Relaxed structures: Pm-3m LaZn(110) on P213 CoSi(110)

4 cells of LaZn(110) on 3 of CoSi(110), with [001] along [1-11]; the film is strained by +1.4% and +1.4% in the plane and −1.2% along its normal. The learned potential PET-MAD placed the film on the substrate, for up to three pairs of terminations. DFT then relaxed up to 6 Å on each side of the interface, with the rest of the substrate held and the rest of the film rigid, and the same atoms of each slab alone.

The interface (48 Co, 20 La, 48 Si and 20 Zn atoms), relaxed in r2SCAN+rVV10:
136
Lattice="4.3759 6.1884 0 -8.7518 6.1884 0 0 0 38.4" pbc="T T F"
Si -6.101 6.063 7.276
Si -1.725 6.063 7.276
Si 2.651 6.063 7.276
Si -2.636 3.649 7.834
Si 1.74 3.649 7.834
Co -3.891 5.526 7.85
Co 0.485 5.526 7.85
Si -2.636 9.838 7.834
Co -3.891 11.714 7.85
Co -0.487 3.165 8.492
Co -4.863 9.353 8.492
Co -0.487 9.353 8.492
Co -7.006 7.715 8.664
Co -2.63 7.715 8.664
Co 1.746 7.715 8.664
Si -0.402 1.011 9.169
Si -4.778 7.2 9.169
Si -0.402 7.2 9.169
Co -6.1 5.308 9.41
Co -1.724 5.308 9.41
Co 2.652 5.308 9.41
Si -3.966 4.651 9.921
Si 0.41 4.651 9.921
Si -3.966 10.839 9.921
Si -1.781 3.07 10.285
Si -6.157 9.258 10.285
Si -1.781 9.258 10.285
Co 0.465 2.43 10.882
Si -6.975 6.781 10.857
Si -2.599 6.781 10.857
Si 1.777 6.781 10.857
Co -3.911 8.618 10.882
Co 0.465 8.618 10.882
Co -4.842 6.191 11.53
Co -0.467 6.191 11.53
Co 3.909 6.191 11.53
Co -2.65 4.641 11.778
Co 1.726 4.641 11.778
Co -2.649 10.829 11.778
Co -1.725 2.203 12.416
Si -4.786 4.063 12.404
Si -0.41 4.063 12.404
Co -6.1 8.391 12.416
Co -1.724 8.391 12.416
Si -4.786 10.252 12.404
Si 0.41 1.547 12.981
Si -3.966 7.736 12.981
Si 0.41 7.736 12.981
Si -6.154 6.188 13.368
Si -1.778 6.188 13.368
Si 2.598 6.188 13.368
Si -2.605 3.674 13.958
Si 1.775 3.669 13.969
Co -3.92 5.541 13.959
Co 0.462 5.542 13.958
Si -2.606 9.858 13.968
Co -3.917 11.73 13.961
Co -0.451 3.098 14.585
Co -4.839 9.283 14.597
Co -0.46 9.283 14.591
Co 1.727 7.733 14.849
Co -7.032 7.731 14.863
Co -2.659 7.727 14.855
Si -0.411 0.975 15.521
Co -6.119 5.295 15.515
Co -1.732 5.299 15.51
Co 2.658 5.3 15.512
Si -4.803 7.148 15.496
Si -0.418 7.155 15.488
Si -3.967 4.657 16.086
Si 0.41 4.662 16.085
Si -3.975 10.842 16.085
Si -1.782 3.134 16.419
Si -6.15 9.282 16.474
Si -1.8 9.266 16.454
Co 0.475 2.463 17.018
Co -3.93 8.599 17.012
Co 0.454 8.657 16.971
Si -2.577 6.728 17.128
Si 1.768 6.718 17.091
Si -6.983 6.742 17.174
Co -4.852 6.141 17.711
Co -0.442 6.222 17.701
Co 3.936 6.235 17.768
Co 1.694 4.614 17.939
Co -2.714 10.758 17.921
Co -2.679 4.593 17.974
Co -1.751 2.166 18.435
Si -4.853 4.052 18.565
Si -0.445 4.098 18.568
Co -6.071 8.4 18.592
Co -1.773 8.387 18.583
Si -4.833 10.299 18.582
Si 0.469 7.84 19.044
Si -3.916 7.604 19.085
Si 0.336 1.732 19.186
Zn 2.954 5.974 20.186
Zn -3.574 5.377 20.297
Zn 1.568 3.609 20.39
La -6.585 6.047 20.399
La -0.551 6.026 20.916
Zn -0.874 9.203 20.924
La -1.972 2.836 21.065
La -4.103 9.249 21.354
La 0.238 1.647 23.203
La 2.449 4.759 23.342
La -4.182 4.714 23.438
Zn -2.977 11.178 23.543
Zn -5.485 7.552 23.569
Zn 1.051 7.629 23.574
Zn -0.892 4.693 23.724
La -2.092 7.883 23.664
La -2.047 3.08 26.157
Zn 1.235 3.08 26.157
La -6.423 6.174 26.157
Zn -3.141 6.174 26.157
La 0.141 6.174 26.157
Zn 3.423 6.174 26.157
La -4.235 9.268 26.157
Zn -0.953 9.268 26.157
La 0.143 1.527 28.693
La -4.233 4.621 28.693
La 2.331 4.621 28.693
La -2.045 7.716 28.693
Zn -0.949 4.625 28.822
Zn -5.324 7.719 28.822
Zn 1.24 7.719 28.822
Zn -3.136 10.813 28.822
Zn 1.252 3.069 31.223
Zn -3.124 6.163 31.223
Zn 3.44 6.163 31.223
Zn -0.936 9.257 31.223
La -2.035 3.07 31.304
La -6.411 6.164 31.304
La 0.153 6.164 31.304
La -4.223 9.258 31.304

The strained slab of Pm-3m LaZn(110) alone (20 La and 20 Zn atoms), relaxed in r2SCAN+rVV10:
40
Lattice="4.3759 6.1884 0 -8.7518 6.1884 0 0 0 24" pbc="T T F"
La -2.122 3.07 6.911
Zn 1.159 3.077 6.899
La -6.503 6.168 6.911
Zn -3.223 6.164 6.899
La 0.061 6.169 6.912
Zn 3.341 6.163 6.899
La -4.31 9.258 6.911
Zn -1.029 9.265 6.9
La 0.059 1.53 9.396
La -4.317 4.625 9.401
Zn -1.036 4.624 9.363
La 2.246 4.625 9.401
Zn -5.413 7.72 9.364
La -2.13 7.718 9.396
Zn 1.151 7.72 9.364
Zn -3.224 10.812 9.364
La -2.132 3.079 11.998
Zn 1.15 3.079 11.998
La -6.508 6.174 11.998
Zn -3.226 6.174 11.998
La 0.056 6.174 11.998
Zn 3.338 6.174 11.998
La -4.32 9.268 11.998
Zn -1.038 9.268 11.998
La 0.057 1.527 14.534
La -4.318 4.621 14.534
La 2.246 4.621 14.534
La -2.13 7.715 14.534
Zn -1.034 4.624 14.663
Zn -5.409 7.718 14.663
Zn 1.154 7.719 14.663
Zn -3.221 10.813 14.663
La -2.12 3.069 17.145
Zn 1.167 3.068 17.064
La -6.496 6.164 17.145
Zn -3.209 6.163 17.064
La 0.068 6.164 17.145
Zn 3.354 6.163 17.064
La -4.308 9.258 17.145
Zn -1.022 9.257 17.064
